Relaxed surfaces of Nb3TaGa2O12 (Cmmm)

Miller indices refer to the conventional cell with roughly a = 6.6 Å, b = 6.8 Å, c = 9.1 Å. A slab's termination, or an adsorbate's site, needn't be the most stable one. Unless it was free, the lattice is the bulk crystal's, which may come from another functional.

A (010) slab (8 Ga, 12 Nb, 48 O and 4 Ta atoms), relaxed in r2SCAN:
72
Lattice="6.6165 0 0 0 9.0124 0 0 0 27.8499" pbc="T T F"
O 0 1.495 7.538
O 0 4.506 7.53
O 0 7.517 7.538
O 2.048 0 8.687
O 4.569 0 8.687
Nb 0 2.979 8.654
O 2.068 3.02 8.704
O 4.548 3.02 8.704
Nb 0 6.034 8.654
O 2.068 5.993 8.704
O 4.548 5.993 8.704
Nb 0 0 8.788
Ga 3.308 1.433 9
Ga 3.308 7.579 9
Ta 3.308 4.506 9.12
O 0 1.496 10.126
O 0 7.516 10.126
O 0 4.506 10.159
O 3.308 1.54 10.849
O 3.308 7.472 10.849
O 3.308 4.506 10.959
Ga 0 1.422 12.096
Ga 0 7.591 12.096
O 1.328 0 12.15
O 5.289 0 12.15
O 1.319 3.024 12.193
O 5.297 3.024 12.193
Ta 0 4.506 12.187
O 1.319 5.988 12.193
O 5.297 5.988 12.193
Nb 3.308 0 12.305
Nb 3.308 2.792 12.371
Nb 3.308 6.221 12.371
O 3.308 4.506 13.643
O 3.308 1.508 13.794
O 3.308 7.505 13.794
O 0 1.508 14.056
O 0 7.505 14.056
O 0 4.506 14.207
Nb 0 0 15.545
Nb 0 2.792 15.479
Nb 0 6.221 15.479
O 1.981 0 15.7
O 4.636 0 15.7
O 1.989 3.024 15.657
O 4.627 3.024 15.657
Ta 3.308 4.506 15.663
O 1.989 5.988 15.657
O 4.627 5.988 15.657
Ga 3.308 1.422 15.754
Ga 3.308 7.591 15.754
O 0 4.506 16.891
O 0 1.54 17.001
O 0 7.472 17.001
O 3.308 1.496 17.723
O 3.308 4.506 17.691
O 3.308 7.516 17.723
Ta 0 4.506 18.73
Ga 0 1.433 18.85
Ga 0 7.579 18.85
Nb 3.308 0 19.062
O 1.24 3.02 19.146
O 5.376 3.02 19.146
O 1.24 5.993 19.146
O 5.376 5.993 19.146
O 1.261 0 19.163
O 5.356 0 19.163
Nb 3.308 2.979 19.196
Nb 3.308 6.034 19.196
O 3.308 1.495 20.312
O 3.308 4.506 20.32
O 3.308 7.517 20.312

A (021) slab (8 Ga, 12 Nb, 48 O and 4 Ta atoms), relaxed in r2SCAN with the first 26 atoms held:
72
Lattice="6.6165 0 0 -3.3082 9.6177 0 0 0 27.9843" pbc="T T F"
O 0 4.693 11.717
Ga 3.308 1.33 11.901
O 3.308 7.671 12.214
Nb 0 2.667 12.399
O 1.991 2.841 12.464
O 4.625 2.841 12.464
O 0 7.502 12.667
Ta 3.308 4.223 12.979
O 0 0.943 13.291
O 1.991 5.604 13.494
O 4.625 5.604 13.494
Nb 0 5.778 13.558
O 3.308 0.775 13.744
Ga 3.308 7.115 14.057
O 0 3.752 14.241
O -1.975 8.445 14.552
Nb 0 8.445 14.552
O 1.975 8.445 14.552
O 3.308 3.52 14.864
Ga 0 0.158 15.048
O 0 6.498 15.361
Nb 3.308 1.495 15.546
O 1.317 1.668 15.611
O 5.299 1.668 15.611
O 3.308 6.329 15.813
Ta 0 3.05 16.126
Ga 3.308 9.358 7.43
O 3.308 3.118 7.603
O 1.369 1.341 8.016
O 5.248 1.341 8.016
Nb 3.308 1.187 8.465
O 3.308 5.97 8.646
Ga 0 2.461 8.735
O 0 9.082 9.044
O -1.243 4.112 9.115
O 1.243 4.112 9.115
Nb 3.308 4.175 9.063
O 3.308 8.695 9.584
Ta 0 5.342 10.002
O 3.308 2.165 10.055
O -1.28 6.805 10.222
O 1.28 6.805 10.222
Nb 3.308 7.014 10.361
O 0 1.955 10.522
Ga 0 8.311 10.833
O 3.308 4.92 11.078
O 1.98 0.018 11.395
O 4.637 0.018 11.395
Nb 0 0.134 11.453
O 0 9.386 16.418
O -1.306 4.402 16.663
O 1.306 4.402 16.663
Nb 3.308 4.612 16.727
O 3.308 9.176 17.042
O 3.308 2.55 17.444
Ga 0 5.893 17.357
Nb 3.308 7.118 17.702
O -1.292 7.247 17.814
O 1.292 7.247 17.814
O 0 2.294 18.005
Ga 0 8.652 18.142
O 3.308 5.302 18.514
Nb 0 0.145 18.984
O 2.083 0.348 18.951
O 4.534 0.348 18.951
O 0 4.88 19.014
Ta 3.308 1.955 19.214
O 3.308 8.055 19.559
Nb 0 3.183 19.669
O 1.913 2.925 20.038
O 4.704 2.925 20.038
O 0 1.278 20.442

A (011) slab (8 Ga, 12 Nb, 48 O and 4 Ta atoms), relaxed in r2SCAN:
72
Lattice="6.6165 0 0 0 11.2398 0 0 0 25.1373" pbc="T T F"
Ga 0 0.715 7.17
O 1.915 6.73 7.542
O 4.701 6.73 7.542
O 0 8.447 7.549
Nb 0 6.397 7.841
O 0 4.574 7.967
O 1.428 2.056 8.209
O 5.188 2.056 8.209
O 3.308 3.994 8.451
Ta 3.308 7.476 8.605
Nb 3.308 1.797 8.672
O 3.308 0.013 8.767
Ga 0 3.029 9.043
O 0 10.944 9.133
O 2.045 8.869 9.3
O 4.572 8.869 9.3
Nb 0 9.103 9.263
O 0 6.846 9.645
Nb 3.308 4.369 10.182
O 3.308 6.434 10.153
Ga 3.308 10.077 10.321
O 1.357 4.537 10.383
O 5.26 4.537 10.383
O 3.308 2.386 10.487
O 0 2.136 10.774
O 1.99 0.024 11.228
O 4.627 0.024 11.228
Nb 0 0.129 11.237
Ta 0 5.541 11.316
O 0 9.244 11.282
O 3.308 8.892 11.876
O 1.309 6.845 12.146
O 5.307 6.845 12.146
Ga 3.308 1.001 12.251
O 3.308 4.822 12.315
Nb 3.308 6.973 12.347
Nb 0 2.26 12.79
O 0 4.411 12.823
Ga 0 8.233 12.886
O 1.999 2.388 12.992
O 4.618 2.388 12.992
O 0 0.341 13.261
Ta 3.308 3.692 13.821
Nb 3.308 9.104 13.9
O 1.319 9.209 13.909
O 5.298 9.209 13.909
O 3.308 11.229 13.856
O 3.308 7.097 14.363
O 0 6.847 14.65
O 1.952 4.696 14.754
O 4.665 4.696 14.754
Ga 0 10.395 14.817
O 0 2.799 14.984
Nb 0 4.864 14.955
O 3.308 2.387 15.493
O 1.264 0.364 15.837
O 5.353 0.364 15.837
Nb 3.308 0.13 15.874
O 3.308 9.528 16.004
Ga 3.308 6.204 16.094
O 0 9.22 16.37
Ta 0 1.757 16.532
Nb 0 7.436 16.465
O 0 5.239 16.686
O 1.88 7.177 16.928
O 4.737 7.177 16.928
O 3.308 4.659 17.17
Nb 3.308 2.837 17.296
O 3.308 0.786 17.589
O 1.393 2.503 17.596
O 5.223 2.503 17.596
Ga 3.308 8.518 17.968

A (101) slab (8 Ga, 12 Nb, 48 O and 4 Ta atoms), relaxed in r2SCAN:
72
Lattice="6.7164 0 0 0 11.1804 0 0 0 26.7689" pbc="T T F"
O 1.577 1.279 6.514
O 5.139 1.279 6.514
Ga 3.358 2.404 6.507
O 0 10.143 7.35
Nb 0 1.013 7.361
O 0 2.993 8.125
Ta 0 9.64 9.117
O 0 0.514 9.317
O 1.961 9.823 9.362
O 4.755 9.823 9.362
O 0 7.749 9.598
Nb 0 3.948 9.654
O 1.419 5.147 10.049
O 5.298 5.147 10.049
O 3.358 6.964 10.229
Ga 3.358 5.047 10.401
Nb 3.358 10.5 10.379
O 3.358 3.217 10.5
O 0 2.734 11.036
O 2.085 0.757 11.106
O 4.631 0.757 11.106
Nb 0 6.529 11.099
Ga 0 0.769 11.236
O 0 10.025 11.245
O 3.358 9.45 11.928
Nb 3.358 2.016 11.964
Ta 3.358 7.358 12.023
O 1.437 7.659 12.092
O 5.279 7.659 12.092
O 3.358 5.468 12.333
O 0 5.236 12.64
Nb 0 8.877 12.758
Ga 0 3.121 12.967
O 2.002 3.134 12.963
O 4.715 3.134 12.963
O 0 1.187 13.098
O 3.358 0.771 13.671
O 1.356 10.005 13.806
Ga 3.358 10.017 13.802
O 5.36 10.005 13.806
Nb 3.358 4.261 14.011
O 3.358 7.902 14.129
O 0 7.671 14.435
O 1.921 5.479 14.677
O 4.795 5.479 14.677
Ta 0 5.78 14.746
O 0 3.688 14.841
Nb 0 11.122 14.805
Ga 3.358 1.189 15.532
O 3.358 3.114 15.524
O 1.273 1.201 15.663
O 5.443 1.201 15.663
Nb 3.358 6.609 15.67
O 3.358 10.404 15.733
O 0 9.921 16.269
Nb 0 2.638 16.39
Ga 0 8.091 16.368
O 0 6.174 16.54
O 1.94 7.991 16.72
O 4.777 7.991 16.72
Nb 3.358 9.19 17.115
O 3.358 5.389 17.171
O 1.397 3.315 17.406
O 5.319 3.315 17.406
O 3.358 1.444 17.452
Ta 3.358 3.498 17.652
O 3.358 10.146 18.644
Nb 3.358 0.945 19.407
O 3.358 2.995 19.419
O 1.781 0.679 20.254
O 4.936 0.679 20.254
Ga 0 10.734 20.262
